Relaxed structures from a DFT study of these cases:
- PbZrO3 (R3c)
- perovskite PbZrO3; stress-free
- ilmenite-type PbZrO3; stress-free
- 4H hexagonal PbZrO3; stress-free
- defect-pyrochlore PbZrO3; stress-free

They can include metastable forms, forms that only their symmetry keeps from distorting, and reference structures, such as a clean host or a free molecule. Many lattices were held, and may come from another functional. Learned potentials proposed many of the starting structures, and made any amorphous part.

A crystal, started in the perovskite structure (PbZrO3), loosely relaxed in PBEsol with the lattice free:
{"group": "Pmc2_1", "cell": {"a": 4.125, "b": 5.863, "c": 5.944}, "sites": [["O", "2a", 0, 0.0361, 0.2963], ["O", "2a", 0, 0.4847, 0.736], ["O", "2b", 0.5, 0.2135, 0.0309], ["Pb", "2b", 0.5, 0.2159, 0.4434], ["Zr", "2a", 0, 0.2594, 0.9882]]}

A crystal, started in the perovskite structure (PbZrO3), relaxed in PBEsol with the lattice free:
{"group": "Cc", "cell": {"a": 10.122, "b": 5.844, "c": 5.876, "beta": 125.05}, "sites": [["O", "4a", 0.012, 0.4636, 0.4682], ["O", "4a", 0.248, 0.1996, 0.9681], ["O", "4a", 0.4616, 0.486, 0.4681], ["Pb", "4a", 0.2752, 0.25, 0.5724], ["Zr", "4a", 0.0053, 0.25, 0.7625]]}

A crystal, started in the perovskite structure (PbZrO3), relaxed in r2SCAN+rVV10 with the lattice free:
{"group": "Cc", "cell": {"a": 10.151, "b": 5.86, "c": 5.885, "beta": 125.1}, "sites": [["O", "4a", 0.0435, 0.4878, 0.5323], ["O", "4a", 0.2582, 0.2026, 0.0324], ["O", "4a", 0.4962, 0.4647, 0.5325], ["Pb", "4a", 0.2306, 0.25, 0.4267], ["Zr", "4a", 0.0007, 0.25, 0.7368]]}

A crystal, started in the perovskite structure (PbZrO3), relaxed in LDA with the lattice free:
{"group": "R3c", "cell": {"a": 5.801, "c": 14.266}, "sites": [["O", "18b", 0.12, 0.3492, 0.8242], ["Pb", "6a", 0, 0, 0.0242], ["Zr", "6a", 0, 0, 0.2556]]}

A crystal, started in the ilmenite structure (PbZrO3), relaxed in PBEsol with the lattice free:
{"group": "R-3", "cell": {"a": 5.568, "c": 18.188}, "sites": [["O", "18f", 0.005, 0.6362, 0.9382], ["Pb", "6c", 0, 0, 0.1211], ["Zr", "6c", 0, 0, 0.3371]]}

A crystal, started in the ilmenite structure (PbZrO3), loosely relaxed in r2SCAN+rVV10 with the lattice free:
{"group": "R-3", "cell": {"a": 5.569, "c": 18.302}, "sites": [["O", "18f", 0.0046, 0.6379, 0.9386], ["Pb", "6c", 0, 0, 0.121], ["Zr", "6c", 0, 0, 0.3371]]}

A crystal, started in the ilmenite structure (PbZrO3), loosely relaxed in LDA with the lattice free:
{"group": "R-3", "cell": {"a": 5.673, "c": 15.714}, "sites": [["O", "18f", 0.0189, 0.5967, 0.9242], ["Pb", "6c", 0, 0, 0.1349], ["Zr", "6c", 0, 0, 0.3481]]}

A crystal, started in the hexagonal perovskite structure (PbZrO3), loosely relaxed in PBEsol with the lattice free:
{"group": "P2_1", "cell": {"a": 5.876, "b": 10.221, "c": 6.048, "beta": 117.56}, "sites": [["O", "2a", 0.0039, 0.0079, 0.4855], ["O", "2a", 0.0301, 0.0408, 0.0001], ["O", "2a", 0.1408, 0.2763, 0.2963], ["O", "2a", 0.2676, 0.7749, 0.1196], ["O", "2a", 0.3377, 0.765, 0.7057], ["O", "2a", 0.4864, 0.5121, 0.0094], ["Pb", "2a", 0.1674, 0.2469, 0.9267], ["Pb", "2a", 0.4866, 0.8932, 0.4696], ["Zr", "2a", 0.1691, 0.6167, 0.8221], ["Zr", "2a", 0.17, 0.9193, 0.8215]]}

A crystal, started in the hexagonal perovskite structure (PbZrO3), relaxed in PBEsol with the lattice free:
{"group": "Cc", "cell": {"a": 5.897, "b": 10.747, "c": 10.168, "beta": 91.15}, "sites": [["O", "4a", 0.0014, 0.4976, 0.0055], ["O", "4a", 0.2206, 0.2398, 0.5282], ["O", "4a", 0.2251, 0.2458, 0.9939], ["O", "4a", 0.2361, 0.3905, 0.2648], ["O", "4a", 0.262, 0.0975, 0.761], ["O", "4a", 0.4681, 0.3109, 0.7611], ["Pb", "4a", 0.0128, 0.0151, 0.3843], ["Pb", "4a", 0.0627, 0.2852, 0.7451], ["Zr", "4a", 0.0048, 0.3384, 0.4122], ["Zr", "4a", 0.0135, 0.3389, 0.1081]]}

A crystal, started in the hexagonal perovskite structure (PbZrO3), loosely relaxed in r2SCAN+rVV10 with the lattice free:
{"group": "Cc", "cell": {"a": 5.916, "b": 10.673, "c": 10.203, "beta": 91.13}, "sites": [["O", "4a", 0.224, 0.246, 0.53], ["O", "4a", 0.2284, 0.2461, 0.9948], ["O", "4a", 0.2332, 0.3935, 0.2638], ["O", "4a", 0.2581, 0.0993, 0.7604], ["O", "4a", 0.4701, 0.3135, 0.7628], ["O", "4a", 0.4936, 0.0048, 0.5025], ["Pb", "4a", 0.0139, 0.0118, 0.387], ["Pb", "4a", 0.0664, 0.2906, 0.7438], ["Zr", "4a", 0.005, 0.3388, 0.411], ["Zr", "4a", 0.0143, 0.3376, 0.108]]}

A crystal, started in the hexagonal perovskite structure (PbZrO3), loosely relaxed in LDA with the lattice free:
{"group": "Cc", "cell": {"a": 5.821, "b": 10.671, "c": 10.088, "beta": 91.02}, "sites": [["O", "4a", 0.0029, 0.4962, 0.0033], ["O", "4a", 0.2171, 0.2383, 0.5298], ["O", "4a", 0.2197, 0.2433, 0.9909], ["O", "4a", 0.2416, 0.389, 0.2646], ["O", "4a", 0.2633, 0.097, 0.7604], ["O", "4a", 0.4694, 0.3109, 0.7614], ["Pb", "4a", 0.0148, 0.0156, 0.3853], ["Pb", "4a", 0.0592, 0.2851, 0.7475], ["Zr", "4a", 0.0058, 0.3384, 0.4124], ["Zr", "4a", 0.0132, 0.3387, 0.1087]]}

A crystal, started in the pyrochlore structure (PbZrO3), relaxed in PBEsol with the lattice free:
{"group": "Ima2", "cell": {"a": 7.649, "b": 11.152, "c": 7.825}, "sites": [["O", "4b", 0.25, 0.0772, 0.2116], ["O", "4b", 0.25, 0.684, 0.2195], ["O", "8c", 0.0435, 0.6289, 0.9017], ["O", "8c", 0.0742, 0.6137, 0.5109], ["Pb", "4b", 0.25, 0.2024, 0.4393], ["Pb", "4b", 0.25, 0.5048, 0.3423], ["Zr", "4a", 0, 0, 0.213], ["Zr", "4b", 0.25, 0.7326, 0.9734]]}

A crystal, started in the pyrochlore structure (PbZrO3), loosely relaxed in r2SCAN+rVV10 with the lattice free:
{"group": "Ima2", "cell": {"a": 7.647, "b": 11.191, "c": 7.816}, "sites": [["O", "4b", 0.25, 0.0774, 0.7343], ["O", "4b", 0.25, 0.6849, 0.7288], ["O", "8c", 0.0441, 0.628, 0.0456], ["O", "8c", 0.0741, 0.6129, 0.4394], ["Pb", "4b", 0.25, 0.2009, 0.5054], ["Pb", "4b", 0.25, 0.5059, 0.6103], ["Zr", "4a", 0, 0, 0.7361], ["Zr", "4b", 0.25, 0.7328, 0.9759]]}

A crystal, started in the pyrochlore structure (PbZrO3), loosely relaxed in LDA with the lattice free:
{"group": "Ima2", "cell": {"a": 7.578, "b": 11.042, "c": 7.758}, "sites": [["O", "4b", 0.25, 0.0785, 0.21], ["O", "4b", 0.25, 0.6832, 0.2199], ["O", "8c", 0.0421, 0.6293, 0.9024], ["O", "8c", 0.074, 0.6133, 0.51], ["Pb", "4b", 0.25, 0.2044, 0.4402], ["Pb", "4b", 0.25, 0.5033, 0.3419], ["Zr", "4a", 0, 0, 0.2136], ["Zr", "4b", 0.25, 0.7331, 0.9736]]}
